Relaxed structures from a DFT study of the reaction Ru(C6H6)(chd)* → Ru(cyclo[CCHCHCHCHCH])(chd)* + H* on Ru(0001) precovered with 10.1 H per nm²

They can include metastable forms and reference structures, such as a clean host or a free molecule. Learned potentials proposed many of the starting structures, and made any amorphous part.

A slab (H16Ru100), relaxed in rev-vdW-DF2 with the first 50 atoms held:
116
Lattice="13.5531 0 0 -6.7765 11.7373 0 0 0 27.5" pbc="T T F"
Ru 0 1.565 6
Ru 2.711 1.565 6
Ru 5.421 1.565 6
Ru 8.132 1.565 6
Ru 10.842 1.565 6
Ru -1.355 3.912 6
Ru 1.355 3.912 6
Ru 4.066 3.912 6
Ru 6.777 3.912 6
Ru 9.487 3.912 6
Ru -2.711 6.26 6
Ru 0 6.26 6
Ru 2.711 6.26 6
Ru 5.421 6.26 6
Ru 8.132 6.26 6
Ru -4.066 8.607 6
Ru -1.355 8.607 6
Ru 1.355 8.607 6
Ru 4.066 8.607 6
Ru 6.776 8.607 6
Ru -5.421 10.955 6
Ru -2.711 10.955 6
Ru 0 10.955 6
Ru 2.711 10.955 6
Ru 5.421 10.955 6
Ru 1.355 0.782 8.138
Ru 4.066 0.782 8.138
Ru 6.777 0.782 8.138
Ru 9.487 0.782 8.138
Ru 12.198 0.782 8.138
Ru 0 3.13 8.138
Ru 2.711 3.13 8.138
Ru 5.421 3.13 8.138
Ru 8.132 3.13 8.138
Ru 10.843 3.13 8.138
Ru -1.355 5.477 8.138
Ru 1.355 5.477 8.138
Ru 4.066 5.477 8.138
Ru 6.777 5.477 8.138
Ru 9.487 5.477 8.138
Ru -2.711 7.825 8.138
Ru 0 7.825 8.138
Ru 2.711 7.825 8.138
Ru 5.421 7.825 8.138
Ru 8.132 7.825 8.138
Ru -4.066 10.172 8.138
Ru -1.355 10.172 8.138
Ru 1.355 10.172 8.138
Ru 4.066 10.172 8.138
Ru 6.777 10.172 8.138
Ru 5.423 1.564 10.244
Ru 0.001 1.565 10.257
Ru 2.713 1.561 10.261
Ru 8.13 1.567 10.263
Ru 10.843 1.567 10.257
Ru -1.355 3.91 10.26
Ru 1.355 3.909 10.276
Ru 4.07 3.916 10.27
Ru 6.78 3.909 10.261
Ru 9.489 3.914 10.269
Ru -2.713 6.26 10.261
Ru 0 6.259 10.268
Ru 2.707 6.26 10.266
Ru 5.43 6.26 10.264
Ru 8.137 6.258 10.257
Ru -4.065 8.606 10.256
Ru -1.358 8.608 10.278
Ru 1.356 8.602 10.266
Ru 4.069 8.606 10.251
Ru 6.781 8.602 10.268
Ru -5.426 10.951 10.266
Ru -2.713 10.956 10.26
Ru 0.006 10.954 10.269
Ru 2.716 10.957 10.263
Ru 5.418 10.959 10.268
Ru 8.163 3.144 12.326
Ru 10.832 3.135 12.327
Ru 9.489 5.465 12.328
Ru 1.361 0.8 12.387
Ru 4.09 0.797 12.358
Ru 6.773 0.795 12.364
Ru 9.487 0.798 12.357
Ru 12.184 0.793 12.363
Ru -0.039 3.129 12.368
Ru 2.718 3.128 12.362
Ru 5.429 3.118 12.363
Ru -1.385 5.457 12.362
Ru 1.376 5.485 12.392
Ru 4.074 5.457 12.355
Ru 6.796 5.464 12.359
Ru -2.728 7.79 12.366
Ru 0.019 7.834 12.39
Ru 2.732 7.838 12.362
Ru 5.405 7.838 12.366
Ru 8.132 7.808 12.363
Ru 4.071 10.146 12.365
Ru -4.046 10.165 12.386
Ru -1.35 10.175 12.361
Ru 1.345 10.184 12.356
Ru 6.771 10.167 12.362
H 2.726 0.008 13.415
H 8.134 0.04 13.425
H 10.838 0.027 13.419
H 13.541 0.015 13.41
H 1.344 2.331 13.422
H -0.046 4.675 13.415
H 2.727 4.697 13.434
H 5.457 4.678 13.425
H -1.396 7.011 13.415
H 6.801 7.022 13.422
H 1.374 7.051 13.439
H -2.73 9.393 13.424
H 0.009 9.407 13.433
H 8.137 9.374 13.411
H 5.448 1.58 13.47
H 4.064 8.598 13.484
